Relaxed surfaces of TcW4 (R-3m)

Miller indices refer to the conventional cell with roughly a = 4.5 Å, c = 13.6 Å. A slab's termination, or an adsorbate's site, needn't be the most stable one. Unless it was free, the lattice is the bulk crystal's, which may come from another functional.

A (01-15) slab (6 Tc and 24 W atoms), relaxed in r2SCAN:
30
Lattice="4.4511 0 0 2.2255 7.872 0 0 0 25.9108" pbc="T T F"
W 2.227 1.616 7.434
W 2.225 4.723 7.44
W 4.451 0.023 7.467
Tc 4.452 3.175 7.512
W 4.452 6.327 7.457
Tc 2.226 0.018 9.587
W 4.451 1.583 9.603
W 2.227 3.156 9.609
W 4.451 4.756 9.609
W 2.226 6.31 9.588
W 4.451 0.006 11.827
W 4.452 3.167 11.832
Tc 2.225 4.736 11.834
W 4.451 6.329 11.85
W 2.226 1.602 11.859
W 2.226 0.005 14.061
Tc 4.451 1.598 14.077
W 2.225 3.167 14.079
W 4.451 4.732 14.052
W 2.225 6.328 14.084
W 4.45 0.024 16.323
W 2.225 1.578 16.302
W 4.45 3.178 16.302
W 2.226 4.751 16.308
Tc 4.451 6.316 16.324
Tc 2.225 3.159 18.399
W 2.225 6.311 18.444
W 2.225 0.007 18.454
W 4.451 1.611 18.471
W 4.45 4.718 18.476

A (11-20) slab (6 Tc and 24 W atoms), relaxed in r2SCAN:
30
Lattice="5.2246 0 0 1.4326 6.7124 0 0 0 25.8677" pbc="T T F"
W 2.359 1.35 7.431
W 4.757 2.697 7.428
W 1.901 4.016 7.428
W 4.298 5.363 7.431
Tc 0 0 7.505
W 3.783 0.672 9.582
W 0.942 2.014 9.586
Tc 3.329 3.356 9.562
W 5.715 4.698 9.586
W 2.875 6.041 9.582
Tc 0 0 11.805
W 2.394 1.355 11.82
W 4.763 2.691 11.824
W 1.894 4.022 11.824
W 4.263 5.358 11.82
W 3.79 0.666 14.043
W 0.934 2.001 14.048
W 5.723 4.711 14.048
W 2.867 6.047 14.043
Tc 3.329 3.356 14.063
Tc 0 0 16.306
W 2.387 1.342 16.282
W 4.771 2.684 16.286
W 1.887 4.028 16.286
W 4.271 5.371 16.282
W 3.797 0.66 18.44
W 0.969 2.006 18.436
Tc 3.329 3.356 18.363
W 5.688 4.706 18.436
W 2.86 6.053 18.44

A (0001) slab (3 Tc and 12 W atoms), relaxed in r2SCAN with the first 5 atoms held:
15
Lattice="4.4511 0 0 -2.2255 3.8548 0 0 0 27.4667" pbc="T T F"
Tc 0 2.57 11.919
W 0 0 12.839
W 2.226 1.285 13.718
W 0 2.57 14.669
W 0 0 15.548
Tc 0 0 7.63
W 2.226 1.285 8.32
W 0 2.57 9.135
W 0 0 10.088
W 2.226 1.285 10.979
Tc 2.226 1.285 16.518
W 0 2.57 17.357
W 0 0 18.411
W 2.226 1.285 19.115
W 0 2.57 19.851

A (10-11) slab (4 Tc and 16 W atoms), relaxed in r2SCAN with the first 8 atoms held:
20
Lattice="4.4511 0 0 -2.2255 4.7269 0 0 0 28.831" pbc="T T F"
W 0 4.191 11.819
W 0 1.584 12.555
W 2.226 3.694 13.294
Tc 2.226 1.048 14.042
W 0 3.129 14.789
W 0 0.512 15.528
W 2.226 2.632 16.265
W 2.226 0.015 17.004
W 0 0.995 7.536
W 2.226 3.242 8.221
W 2.226 0.523 8.789
W 0 2.614 9.553
Tc 2.226 4.684 10.369
W 2.226 2.056 11.09
Tc 0 2.126 17.749
W 2.226 4.215 18.466
W 2.226 1.55 19.269
W 0 3.696 20.026
W 0 0.942 20.607
Tc 2.226 3.226 21.213

A (01-12) slab (5 Tc and 20 W atoms), relaxed in r2SCAN:
25
Lattice="4.4511 0 0 0 5.2246 0 0 0 30.8699" pbc="T T F"
W 0 4.23 7.641
W 2.226 2.809 8.177
Tc 0 1.376 8.764
W 2.226 0.035 9.238
W 0 3.824 10.088
W 2.226 2.398 10.713
W 0 0.963 11.4
Tc 2.226 4.787 12.049
W 0 3.316 12.772
W 2.226 1.934 13.438
W 0 0.469 14.087
W 2.226 4.298 14.782
Tc 0 2.865 15.435
W 2.226 1.433 16.088
W 0 0.037 16.783
W 2.226 3.797 17.431
W 0 2.414 18.098
Tc 2.226 0.944 18.821
W 0 4.768 19.47
W 2.226 3.333 20.157
W 0 1.906 20.782
W 2.226 0.471 21.632
Tc 0 4.354 22.105
W 2.226 2.921 22.693
W 0 1.5 23.228

A (1 0 -1 10) slab (8 Tc and 32 W atoms), relaxed in r2SCAN:
40
Lattice="4.4511 0 0 0 13.6306 0 0 0 23.7834" pbc="T T F"
W 0 11.728 7.538
W 0 0.783 7.598
W 0 3.554 7.562
Tc 0 6.301 7.616
W 0 9.025 7.611
W 2.226 7.23 8.612
W 2.226 12.655 8.623
W 2.226 1.777 8.661
W 2.226 4.513 8.652
Tc 2.226 9.93 8.651
W 0 2.762 9.949
Tc 0 0.039 9.967
W 0 5.471 9.973
W 0 8.2 9.98
W 0 10.952 9.951
W 2.226 0.905 11.216
Tc 2.226 3.631 11.202
W 2.226 6.366 11.193
W 2.226 9.095 11.231
W 2.226 11.834 11.197
W 0 1.806 12.552
W 0 4.535 12.591
Tc 0 7.27 12.582
W 0 9.996 12.567
W 0 12.698 12.587
W 2.226 2.701 13.804
W 2.226 5.43 13.811
W 2.226 8.139 13.834
Tc 2.226 10.862 13.817
W 2.226 13.58 13.833
Tc 0 0.972 15.132
W 0 6.388 15.131
W 0 9.124 15.122
W 0 3.672 15.171
W 0 11.877 15.16
W 2.226 1.876 16.173
Tc 2.226 4.6 16.167
W 2.226 7.348 16.221
W 2.226 10.118 16.186
W 2.226 12.804 16.246

A (10-10) slab (8 Tc and 32 W atoms), relaxed in r2SCAN:
40
Lattice="4.4511 0 0 0 13.6468 0 0 0 23.7344" pbc="T T F"
W 0 11.018 7.513
Tc 0 0.041 7.618
W 0 2.789 7.558
W 0 5.533 7.566
W 0 8.299 7.558
Tc 2.226 4.613 8.616
W 2.226 7.299 8.604
W 2.226 10.052 8.605
W 2.226 12.739 8.585
W 2.226 1.861 8.651
W 0 3.593 9.942
W 0 6.325 9.947
Tc 0 9.057 9.911
W 0 11.798 9.938
W 0 0.891 9.96
W 2.226 2.744 11.206
W 2.226 5.458 11.186
W 2.226 8.169 11.175
W 2.226 10.885 11.179
Tc 2.226 13.631 11.165
W 0 1.805 12.528
W 0 12.738 12.549
Tc 0 4.565 12.57
W 0 7.31 12.555
W 0 10.027 12.56
W 2.226 0.956 13.793
W 2.226 3.657 13.775
W 2.226 6.398 13.796
Tc 2.226 9.138 13.823
W 2.226 11.87 13.787
W 0 2.688 15.083
W 0 5.457 15.149
W 0 8.144 15.129
W 0 10.897 15.131
Tc 0 13.583 15.119
Tc 2.226 4.508 16.116
W 2.226 1.76 16.177
W 2.226 7.178 16.221
W 2.226 9.897 16.176
W 2.226 12.663 16.169

A (01-18) slab (14 Tc and 56 W atoms), relaxed in r2SCAN:
70
Lattice="4.4511 0 0 0 22.4818 0 0 0 25.6595" pbc="T T F"
Tc 0 0.185 7.58
W 2.226 1.571 7.821
W 2.226 12.945 7.873
W 0 3.17 8.13
W 0 14.432 8.135
W 2.226 4.626 8.387
W 2.226 15.969 8.421
W 0 6.212 8.684
W 0 17.486 8.707
Tc 2.226 7.706 9.056
Tc 2.226 18.98 9.077
W 0 20.511 9.212
W 0 9.246 9.286
W 2.226 10.799 9.536
W 2.226 22.015 9.51
W 0 12.32 9.789
W 0 1.112 9.865
W 2.226 2.654 10.188
W 2.226 13.911 10.163
Tc 0 4.212 10.469
Tc 0 15.442 10.471
W 2.226 5.737 10.802
W 2.226 16.986 10.815
W 0 7.262 11.091
W 0 18.506 11.139
W 2.226 8.818 11.423
W 2.226 20.061 11.433
W 0 10.333 11.683
W 0 21.577 11.69
Tc 2.226 0.625 12.04
Tc 2.226 11.864 11.995
W 0 13.42 12.32
W 0 2.197 12.389
W 2.226 3.737 12.657
W 2.226 14.987 12.66
W 0 5.311 13.002
W 0 16.543 13
W 2.226 6.851 13.27
W 2.226 18.11 13.34
Tc 0 8.422 13.62
Tc 0 19.665 13.664
W 2.226 9.953 13.969
W 2.226 21.196 13.977
W 0 0.23 14.237
W 0 11.469 14.226
W 2.226 13.024 14.52
W 2.226 1.786 14.568
W 0 14.543 14.845
W 0 3.31 14.857
Tc 2.226 4.836 15.191
Tc 2.226 16.088 15.189
W 0 6.393 15.472
W 0 17.618 15.497
W 2.226 7.936 15.794
W 2.226 19.209 15.871
W 0 9.514 16.15
W 0 20.73 16.123
W 2.226 11.018 16.447
W 2.226 22.283 16.373
Tc 0 1.342 16.603
Tc 0 12.549 16.583
W 2.226 2.835 16.976
W 2.226 14.043 16.953
W 0 15.56 17.239
W 0 4.421 17.273
W 2.226 5.877 17.53
W 2.226 17.097 17.524
W 0 7.476 17.839
W 0 18.584 17.786
Tc 2.226 8.863 18.079

A (12-35) slab (8 Tc and 32 W atoms), relaxed in r2SCAN:
40
Lattice="5.2246 0 0 1.896 11.6228 0 0 0 23.7562" pbc="T T F"
W 0.426 0.698 7.531
W 1.842 2.997 7.571
Tc 3.284 5.347 7.623
W 4.696 7.708 7.567
W 6.203 9.998 7.562
W 2.839 0.337 8.625
W 4.265 2.675 8.638
W 5.675 5.012 8.632
W 1.879 7.328 8.597
Tc 3.326 9.635 8.627
W 0.023 0.03 9.938
Tc 1.456 2.37 9.928
W 2.872 4.668 9.958
W 4.292 7.002 9.957
W 5.747 9.314 9.957
W 3.824 1.935 11.208
W 5.231 4.27 11.193
Tc 1.442 6.599 11.172
W 2.876 8.92 11.21
W 4.275 11.247 11.188
W 2.37 3.873 12.548
W 5.214 8.511 12.546
W 0.963 1.538 12.563
W 3.815 6.184 12.568
Tc 6.648 10.832 12.584
W 3.322 1.14 13.798
Tc 4.738 3.438 13.828
W 0.946 5.778 13.819
W 2.343 8.117 13.799
W 3.798 10.429 13.8
W 0.518 0.796 15.125
W 1.929 3.133 15.118
W 3.355 5.471 15.131
Tc 4.764 7.795 15.129
W 6.211 10.103 15.159
Tc 2.91 0.46 16.133
W 4.352 2.811 16.185
W 5.768 5.11 16.225
W 1.887 7.433 16.194
W 3.394 9.723 16.189

A (02-21) slab (6 Tc and 24 W atoms), relaxed in r2SCAN:
30
Lattice="4.4511 0 0 -2.2255 9.1882 0 0 0 25.8118" pbc="T T F"
W 0 8.194 7.663
W 2.226 1.685 7.902
Tc 2.225 4.301 8.361
W 2.225 7.039 8.577
W 0 0.576 8.881
W 0.001 3.229 9.2
W 0 5.917 9.601
Tc 0 8.622 10.031
W 2.226 2.136 10.419
W 2.225 4.868 10.804
W 2.226 7.547 11.152
W 0 1.057 11.545
Tc 0 3.762 11.92
W 0 6.491 12.328
W 2.225 0.008 12.733
W 2.226 2.7 13.079
W 2.226 5.404 13.484
Tc 2.225 8.133 13.892
W 0 1.65 14.267
W 0 4.349 14.66
W 0.001 7.028 15.008
W 2.225 0.571 15.393
Tc 2.226 3.273 15.78
W 2.226 5.978 16.211
W 2.225 8.667 16.612
W 0 2.132 16.931
W 0 4.856 17.235
Tc 0 7.594 17.451
W 2.226 1.022 17.91
W 2.226 3.701 18.149
